Relaxed surfaces of AlReOs (I4mm)

Miller indices refer to the conventional cell with roughly a = 3.0 Å, c = 9.6 Å. A slab's termination, or an adsorbate's site, needn't be the most stable one. Unless it was free, the lattice is the bulk crystal's, which may come from another functional.

A (001) slab (6 Al, 6 Os and 6 Re atoms), relaxed in r2SCAN with the first 8 atoms held:
18
Lattice="2.8782 0 0 0 5.7564 0 0 0 29.7096" pbc="T T F"
Al 1.439 1.439 12.323
Al 1.439 4.317 12.323
Os 0 0 13.971
Os 0 2.878 13.971
Re 1.439 1.439 15.648
Re 1.439 4.317 15.648
Al 0 0 17.386
Al 0 2.878 17.386
Al 0 0 7.465
Os 1.439 1.45 8.997
Os 1.439 4.306 8.997
Re 0 0 10.622
Re 0 2.878 10.625
Os 1.439 1.439 18.995
Os 1.439 4.317 18.999
Re 0 0.022 20.659
Re 0 2.857 20.659
Al 1.439 4.317 22.278

A (105) slab (10 Al, 10 Os and 10 Re atoms), relaxed in r2SCAN with the first 14 atoms held:
30
Lattice="2.8782 0 0 -1.4391 8.7983 0 0 0 30.4893" pbc="T T F"
Re 1.439 8.365 11.635
Al 1.439 1.745 12.229
Os 0 3.87 12.748
Re 1.439 6.012 13.291
Al 0 8.189 13.885
Os 0 1.516 14.404
Re 1.439 3.658 14.948
Al 0 5.835 15.542
Os 1.439 7.96 16.061
Re 1.439 1.304 16.604
Al 0 3.481 17.198
Os 1.439 5.606 17.717
Re 0 7.748 18.26
Al 0 1.128 18.854
Al 0 0.228 7.314
Os 1.439 2.183 7.848
Re 0 4.219 8.458
Al 1.439 6.421 8.781
Os 0 8.555 9.454
Re 0 1.917 9.989
Al 1.439 4.128 10.594
Os 0 6.245 11.098
Os 1.439 3.247 19.338
Re 0 5.377 19.919
Al 1.439 7.535 20.529
Os 1.439 0.95 21.018
Re 0 3.064 21.54
Al 1.439 5.236 22.362
Os 0 7.461 22.579
Re 0 0.728 23.109
